Relaxed structures: CaAg2GeS4

In CaAg2GeS4, every Ag atom was replaced by Cu or Au. Each began in the structure of CaAg2GeS4, and the atoms and the lattice relaxed within its symmetry.

CaAg2GeS4 (I222), relaxed in LDA (SIESTA):
{"group": "I222", "cell": {"a": 6.775, "b": 6.796, "c": 7.004}, "sites": [["Ag", "4i", 0, 0, 0.2952], ["Ca", "2d", 0, 0.5, 0], ["Ge", "2b", 0, 0.5, 0.5], ["S", "8k", 0.1915, 0.3092, 0.682]]}

CaCu2GeS4 (started in I222), relaxed in PBEsol (our DFT code):
{"group": "I-42m", "cell": {"a": 5.812, "c": 9.464}, "sites": [["Ca", "2a", 0, 0, 0], ["Cu", "4d", 0, 0.5, 0.25], ["Ge", "2b", 0, 0, 0.5], ["S", "8i", 0.2153, 0.2153, 0.6437]]}

CaCu2GeS4 (I222), relaxed in HSE06 (our DFT code):
{"group": "I222", "cell": {"a": 5.905, "b": 5.907, "c": 9.543}, "sites": [["Ca", "2d", 0, 0.5, 0], ["Cu", "4i", 0, 0, 0.2501], ["Ge", "2b", 0, 0.5, 0.5], ["S", "8k", 0.2127, 0.2873, 0.6393]]}

CaAu2GeS4 (I222), unstable to distortion according to a learned potential, relaxed in HSE06 (our DFT code):
{"group": "I222", "cell": {"a": 6.317, "b": 7.014, "c": 9.147}, "sites": [["Au", "4g", 0, 0.2857, 0], ["Ca", "2b", 0, 0.5, 0.5], ["Ge", "2c", 0, 0, 0.5], ["S", "8k", 0.1955, 0.1941, 0.3592]]}

CaAu2GeS4 (I222), unstable to distortion according to a learned potential, relaxed in LDA (SIESTA) (doubtful: it relaxed to a cell whose proportions differ from the given one's by over 8%):
{"group": "I222", "cell": {"a": 6.265, "b": 6.774, "c": 7.938}, "sites": [["Au", "4g", 0, 0.283, 0], ["Ca", "2b", 0, 0.5, 0.5], ["Ge", "2c", 0, 0, 0.5], ["S", "8k", 0.1976, 0.1948, 0.3295]]}

CaAu2GeS4 (I222), held on the lattice of CaAg2GeS4, relaxed in r2SCAN (our DFT code):
{"group": "I222", "cell": {"a": 6.845, "b": 7.15, "c": 7.156}, "sites": [["Au", "4g", 0, 0.3032, 0], ["Ca", "2b", 0, 0.5, 0.5], ["Ge", "2c", 0, 0, 0.5], ["S", "8k", 0.1987, 0.1874, 0.3358]]}

CaAu2GeS4 (I222), held on the lattice of CaAg2GeS4, relaxed in PBEsol (our DFT code):
{"group": "I222", "cell": {"a": 6.768, "b": 6.942, "c": 7.136}, "sites": [["Au", "4i", 0, 0, 0.3041], ["Ca", "2b", 0, 0.5, 0.5], ["Ge", "2d", 0, 0.5, 0], ["S", "8k", 0.1989, 0.326, 0.8133]]}

CaAu2GeS4 (I222), held on the lattice of CaAg2GeS4, relaxed in HSE06 (our DFT code):
{"group": "I222", "cell": {"a": 6.812, "b": 7.14, "c": 7.359}, "sites": [["Au", "4g", 0, 0.3007, 0], ["Ca", "2b", 0, 0.5, 0.5], ["Ge", "2c", 0, 0, 0.5], ["S", "8k", 0.1981, 0.1891, 0.3413]]}
